Relaxed structures: Fm-3m NdSe(100) on Fm-3m Cu(100)

5 cells of NdSe(100) on 13 of Cu(100), with [03-1] along [015]; the film is strained by −3.4% and −3.4% in the plane and +0.8% along its normal. The learned potential PET-MAD placed the film on the substrate, for up to three pairs of terminations. DFT then relaxed up to 6 Å on each side of the interface, with the rest of the substrate held and the rest of the film rigid, and the same atoms of each slab alone.

The interface (91 Cu, 20 Nd and 20 Se atoms), relaxed in r2SCAN+rVV10:
131
Lattice="-7.5718 -5.0479 0 5.0479 -7.5718 0 0 0 38.4" pbc="T T F"
Cu -2.524 -10.097 7.624
Cu 0 -10.097 7.624
Cu -5.048 -7.573 7.624
Cu -2.524 -7.573 7.624
Cu 0 -7.573 7.624
Cu 2.524 -7.573 7.624
Cu -5.048 -5.049 7.624
Cu -2.524 -5.049 7.624
Cu 0 -5.049 7.624
Cu 2.524 -5.049 7.624
Cu -2.524 -2.525 7.624
Cu 0 -2.525 7.624
Cu 0 -0.001 7.624
Cu -1.263 -11.359 9.342
Cu -3.787 -8.835 9.342
Cu -1.263 -8.835 9.342
Cu 1.261 -8.835 9.342
Cu -6.31 -6.311 9.342
Cu -3.787 -6.311 9.342
Cu -1.263 -6.311 9.342
Cu 1.261 -6.311 9.342
Cu 3.785 -6.311 9.342
Cu -3.787 -3.787 9.342
Cu -1.263 -3.787 9.342
Cu 1.261 -3.787 9.342
Cu -1.263 -1.263 9.342
Cu -2.523 -10.095 11.12
Cu 0.001 -10.095 11.12
Cu -5.047 -7.571 11.12
Cu -2.523 -7.571 11.12
Cu 0.001 -7.571 11.12
Cu 2.525 -7.571 11.12
Cu -7.571 -5.047 11.12
Cu -5.047 -5.047 11.12
Cu -2.523 -5.047 11.12
Cu 0.001 -5.047 11.12
Cu 2.525 -5.047 11.12
Cu -2.523 -2.523 11.12
Cu 0.001 -2.523 11.12
Cu -1.262 -11.358 12.874
Cu -3.786 -8.834 12.874
Cu -1.262 -8.834 12.874
Cu 1.262 -8.834 12.874
Cu -6.31 -6.31 12.874
Cu -3.786 -6.31 12.874
Cu -1.262 -6.31 12.874
Cu 1.262 -6.31 12.874
Cu 3.786 -6.31 12.874
Cu -3.786 -3.786 12.874
Cu -1.262 -3.786 12.874
Cu 1.262 -3.786 12.874
Cu -1.262 -1.262 12.874
Cu 0.006 -10.091 14.648
Cu -5.052 -7.569 14.643
Cu -2.524 -7.572 14.649
Cu 0.006 -7.575 14.644
Cu 2.516 -7.581 14.647
Cu -5.048 -5.051 14.647
Cu 0.007 -2.514 14.649
Cu -2.518 -10.088 14.662
Cu -2.534 -5.055 14.66
Cu 0.015 -5.051 14.655
Cu 2.511 -5.046 14.652
Cu -2.532 -2.511 14.653
Cu 0.005 -0.014 14.654
Cu -1.237 -11.377 16.391
Cu -3.805 -8.801 16.399
Cu -1.225 -8.815 16.42
Cu -6.291 -6.327 16.447
Cu -3.822 -6.327 16.427
Cu -1.25 -6.339 16.393
Cu 1.259 -6.339 16.438
Cu 3.762 -6.326 16.36
Cu -3.806 -3.768 16.409
Cu -1.248 -3.768 16.354
Cu 1.275 -3.762 16.432
Cu -1.269 -1.262 16.431
Cu 1.252 -8.817 16.455
Cu -2.535 -10.111 17.993
Cu -2.505 -5.037 18.015
Cu -2.525 -12.59 18.109
Cu 2.548 -5.051 18.119
Cu -0.025 -5.041 18.085
Cu -2.522 -2.552 18.142
Cu -0.023 -10.093 18.215
Cu -2.525 -7.574 18.163
Cu 2.54 -7.571 18.225
Cu -5.036 -5.051 18.222
Cu -0.012 -2.531 18.184
Cu -5.054 -7.58 18.33
Cu 0.006 -7.557 18.305
Nd -2.4 -9.601 20.621
Nd -2.911 -5.586 20.634
Nd 1.627 -9.103 20.702
Nd 1.135 -5.068 20.658
Nd 0.642 -1.032 20.683
Se -4.67 -7.847 21.348
Se -0.637 -7.338 21.357
Se 3.406 -6.831 21.385
Se -5.178 -3.806 21.373
Se -1.138 -3.304 21.395
Se -2.399 -9.61 24.183
Se 1.638 -9.106 24.178
Se -2.905 -5.574 24.182
Se 1.134 -5.068 24.181
Se 0.63 -1.03 24.18
Nd -4.671 -7.845 24.305
Nd -0.633 -7.339 24.307
Nd 3.406 -6.834 24.313
Nd -5.176 -3.806 24.31
Nd -1.138 -3.302 24.315
Se -4.671 -7.843 27.247
Se -0.632 -7.338 27.247
Se 3.406 -6.833 27.247
Se -5.176 -3.804 27.247
Se -1.137 -3.3 27.247
Nd -2.4 -9.611 27.291
Nd 1.639 -9.106 27.291
Nd -2.904 -5.573 27.291
Nd 1.134 -5.068 27.291
Nd 0.629 -1.03 27.291
Nd -4.671 -7.841 30.18
Nd -0.633 -7.336 30.18
Nd 3.405 -6.831 30.18
Nd -5.176 -3.802 30.18
Nd -1.138 -3.298 30.18
Se -2.399 -9.607 30.575
Se 1.639 -9.102 30.575
Se -2.904 -5.569 30.575
Se 1.135 -5.064 30.575
Se 0.63 -1.025 30.575

The strained slab of Fm-3m NdSe(100) alone (20 Nd and 20 Se atoms), relaxed in r2SCAN+rVV10:
40
Lattice="-7.5718 -5.0479 0 5.0479 -7.5718 0 0 0 23.04" pbc="T T F"
Se -4.672 -7.847 6.702
Se -0.633 -7.342 6.702
Se 3.405 -6.837 6.702
Se -5.176 -3.809 6.702
Se -1.138 -3.304 6.702
Nd -2.4 -9.614 7.226
Nd 1.638 -9.109 7.226
Nd -2.905 -5.575 7.226
Nd 1.134 -5.071 7.226
Nd 0.629 -1.032 7.226
Nd -4.671 -7.848 9.789
Nd -0.633 -7.343 9.789
Nd 3.405 -6.839 9.789
Nd -5.176 -3.81 9.789
Nd -1.138 -3.305 9.789
Se -2.4 -9.615 10.125
Se 1.638 -9.11 10.125
Se -2.905 -5.576 10.125
Se 1.134 -5.072 10.125
Se 0.629 -1.033 10.125
Se -4.671 -7.849 13.018
Se -0.632 -7.344 13.018
Se 3.406 -6.839 13.018
Se -5.175 -3.81 13.018
Se -1.137 -3.306 13.018
Nd -2.399 -9.617 13.062
Nd 1.639 -9.112 13.062
Nd -2.904 -5.579 13.062
Nd 1.134 -5.074 13.062
Nd 0.629 -1.036 13.062
Nd -4.671 -7.847 15.95
Nd -0.633 -7.342 15.95
Nd 3.406 -6.837 15.95
Nd -5.176 -3.809 15.95
Nd -1.137 -3.304 15.95
Se -2.399 -9.613 16.346
Se 1.64 -9.108 16.346
Se -2.904 -5.575 16.346
Se 1.135 -5.07 16.346
Se 0.63 -1.032 16.346
